Relaxed surfaces of CdGa4As4Se (R3m)

Miller indices refer to the conventional cell with roughly a = 4.0 Å, c = 49.7 Å. A slab's termination, or an adsorbate's site, needn't be the most stable one. Unless it was free, the lattice is the bulk crystal's, which may come from another functional.

A (11-20) slab (24 As, 6 Cd, 24 Ga and 6 Se atoms), relaxed in r2SCAN+rVV10:
60
Lattice="6.9716 0 0 2.3239 16.7565 0 0 0 24.4427" pbc="T T F"
Se 4.647 15.429 6.717
As 7.02 2.705 6.956
As 4.693 5.877 7.012
As 2.393 9.12 7.01
As 7.068 12.352 6.968
Cd 0.241 0.187 7.427
Ga 4.935 13.256 7.626
Ga 4.884 3.549 7.69
Ga 2.577 6.802 7.715
Ga 7.243 10.039 7.699
Cd 5.716 16.62 8.861
Ga 1.043 3.29 9.121
Ga 5.713 6.553 9.149
Ga 3.407 9.829 9.14
Ga 8.057 13.075 9.099
Se 8.096 15.509 9.109
As 3.362 2.449 9.216
As 3.417 12.3 9.246
As 1.064 5.756 9.271
As 5.725 9.018 9.267
Se 4.613 15.516 11.078
As 6.883 2.496 11.178
Ga 4.549 3.268 11.25
As 4.564 5.749 11.183
As 2.269 9.042 11.195
As 6.934 12.324 11.177
Ga 2.247 6.565 11.275
Ga 6.92 9.852 11.263
Ga 4.602 13.095 11.258
Cd 9.188 16.665 11.258
Ga 1.063 3.268 13.193
Ga 5.733 6.565 13.168
As 5.755 9.042 13.248
Ga 3.434 9.852 13.18
Ga 8.088 13.095 13.185
Cd 5.702 16.665 13.185
As 3.397 2.496 13.265
As 1.078 5.749 13.26
As 3.448 12.324 13.266
Se 8.099 15.516 13.364
As 6.848 2.449 15.227
As 4.55 5.756 15.171
As 2.239 9.018 15.176
As 6.903 12.3 15.196
Ga 4.529 3.29 15.322
Ga 2.227 6.553 15.294
Ga 6.893 9.829 15.303
Ga 4.571 13.075 15.343
Se 4.61 15.509 15.334
Cd 9.202 16.62 15.582
Ga 6.063 6.802 16.728
Ga 3.757 10.039 16.744
Ga 1.398 3.549 16.753
Ga 8.421 13.256 16.817
Cd 3.727 0.187 17.015
As 1.207 5.877 17.431
As 5.879 9.12 17.433
As 3.534 2.705 17.487
As 3.582 12.352 17.475
Se 8.133 15.429 17.726

A (0 1 -1 20) slab (24 As, 6 Cd, 24 Ga and 6 Se atoms), relaxed in r2SCAN+rVV10 with the first 20 atoms held:
60
Lattice="4.0251 0 0 0 28.65 0 0 0 24.942" pbc="T T F"
Ga 2.013 8.982 11.345
Se 0 13.223 11.268
Ga 2.013 3.319 11.438
As 0 7.584 11.394
As 0 1.912 11.473
Ga 2.013 26.297 11.519
Cd 2.013 14.886 11.586
As 0 19.219 11.636
Ga 2.013 20.626 11.6
As 0 24.891 11.556
Se 2.013 10.396 13.306
As 2.013 4.757 13.433
Ga 0 6.154 13.384
Ga 0 0.492 13.477
As 2.013 27.734 13.512
Cd 0 12.058 13.625
Ga 0 17.799 13.639
As 2.013 22.064 13.594
Ga 0 23.47 13.557
As 2.013 16.392 13.675
Se 0 19.012 6.859
As 0 7.369 7.189
As 0 13.169 7.181
As 0 1.712 7.269
As 0 24.664 7.365
Cd 2.013 20.396 7.668
Ga 2.013 8.559 7.835
Ga 2.013 2.886 7.913
Ga 2.013 14.332 7.894
Ga 2.013 25.84 7.988
Ga 0 11.85 9.239
Ga 0 6.17 9.348
Se 2.013 16.234 9.279
Cd 0 18.038 9.282
Ga 0 0.487 9.427
As 2.013 10.434 9.366
As 2.013 4.764 9.452
Ga 0 23.453 9.544
As 2.013 27.733 9.515
As 2.013 22.067 9.619
As 0 1.927 15.447
Se 0 7.57 15.38
Ga 2.013 3.292 15.454
As 0 24.962 15.534
As 0 19.298 15.607
Ga 2.013 26.365 15.586
As 0 13.632 15.674
Ga 2.013 15.053 15.746
Ga 2.013 20.714 15.667
Cd 2.013 9.326 15.756
Ga 0 0.122 17.072
Cd 0 5.701 17.098
Ga 0 23.138 17.127
Ga 0 11.789 17.222
Ga 0 17.475 17.192
Se 2.013 4.25 17.722
As 2.013 27.62 17.737
As 2.013 21.975 17.804
As 2.013 16.303 17.878
As 2.013 10.649 17.972

A (11-23) slab (24 As, 6 Cd, 24 Ga and 6 Se atoms), relaxed in r2SCAN+rVV10 with the first 24 atoms held:
60
Lattice="6.9716 0 0 -1.1619 16.8769 0 0 0 26.0759" pbc="T T F"
As 3.486 1.832 10.799
Ga 1.162 2.62 10.893
As 1.162 5.061 11.186
Ga 5.81 5.848 11.281
As 5.81 8.288 11.574
Ga 3.486 9.077 11.669
As 3.486 11.518 11.962
Ga 1.162 12.29 12.055
Se 1.162 14.691 12.343
Cd 5.81 15.912 12.49
As 0 1.592 12.797
Ga 4.648 2.38 12.891
As 4.648 4.821 13.185
Ga 2.324 5.608 13.279
As 2.324 8.048 13.572
Ga 0 8.837 13.667
As 0 11.278 13.96
Ga 4.648 12.05 14.053
Se 4.648 14.451 14.341
Cd 2.324 15.672 14.488
As 3.486 1.352 14.795
Ga 1.162 2.14 14.89
As 1.162 4.581 15.183
Ga 5.81 5.368 15.277
As 1.202 5.345 7.102
As 5.94 8.901 7.428
Ga 6.275 6.514 7.779
As 3.638 12.08 7.784
Se 1.259 15.195 7.965
Ga 3.807 9.688 8.218
Ga 1.518 12.916 8.532
As 0.266 2.272 8.605
Cd -0.868 16.573 8.797
Ga 2.211 6.007 9.14
As 4.608 5.339 9.177
Ga 5.09 2.973 9.355
As 2.29 8.459 9.625
Ga -0.012 9.315 9.617
As -0.03 11.765 9.994
Ga 4.603 12.541 9.991
Se 4.643 14.961 10.295
Cd 2.265 16.122 10.272
As 5.772 7.81 15.544
Ga 3.44 8.591 15.699
As 3.454 11.06 15.952
Ga 1.107 11.795 16.11
Se 1.183 14.238 16.449
Cd 5.714 15.211 16.633
As 6.777 1.002 16.667
Ga 4.494 2.145 16.899
Ga 2.667 5.462 16.86
Ga 0.32 8.636 17.207
As 4.814 4.502 17.386
Ga 4.987 11.785 17.656
As 2.458 7.69 17.778
Ga 1.587 1.11 18.151
As 0.162 10.859 18.186
Cd 2.697 15.386 18.243
Se 4.778 13.892 18.779
As 3.697 1 19.035

A (11-26) slab (24 As, 6 Cd, 24 Ga and 6 Se atoms), relaxed in r2SCAN+rVV10 with the first 24 atoms held:
60
Lattice="6.9716 0 0 2.3239 17.2332 0 0 0 26.7442" pbc="T T F"
As 6.972 11.045 11.104
Ga 4.648 11.801 11.285
As 1.162 4.251 11.542
Ga 5.81 5.022 11.727
Se 4.648 14.152 11.85
Cd 2.324 15.348 12.138
As 5.81 7.411 12.301
Ga 3.486 8.184 12.486
As 6.972 0.619 12.739
Ga 4.648 1.391 12.924
As 3.486 10.575 13.061
Ga 8.134 11.331 13.242
As 4.648 3.781 13.499
Ga 2.324 4.552 13.684
Se 8.134 13.682 13.807
Cd 5.81 14.878 14.094
As 2.324 6.941 14.258
Ga 6.972 7.714 14.443
As 3.486 0.149 14.696
Ga 1.162 0.921 14.881
As 6.972 10.105 15.017
Ga 4.648 10.861 15.199
As 1.162 3.311 15.455
Ga 5.81 4.081 15.64
As 6.74 11.243 7.29
Se 4.801 15.028 7.514
Ga 4.921 12.709 7.89
As 6.076 8.925 8.077
Cd 2.679 16.36 8.507
As 7.149 1.693 8.634
Ga 3.896 9.225 9.008
As 3.303 11.548 9.205
Ga 7.924 12.211 9.24
As 4.904 4.792 9.406
Ga 5.009 2.348 9.519
Se 8.138 14.587 9.742
Cd 5.767 15.727 9.963
Ga 2.758 5.432 10.198
As 2.337 7.853 10.273
Ga 6.91 8.694 10.452
As 3.451 0.991 10.768
Ga 1.13 1.84 10.902
Se 4.657 13.217 15.807
As 5.733 6.518 16.157
Cd 2.263 14.253 16.231
Ga 3.381 7.366 16.46
As 2.287 16.837 16.608
Ga 1.556 10.71 16.791
Ga 4.611 0.388 16.898
As 3.687 9.713 17.147
As 4.64 2.799 17.36
Ga 2.39 3.734 17.662
Cd 6.082 14.197 17.791
Ga 7.146 5.863 18.029
Se 8.207 12.648 18.108
Ga 1.501 0.297 18.35
As 2.513 6.113 18.362
Ga 6.445 3.588 18.755
As 5.947 16.518 18.85
As 1.383 2.397 19.528
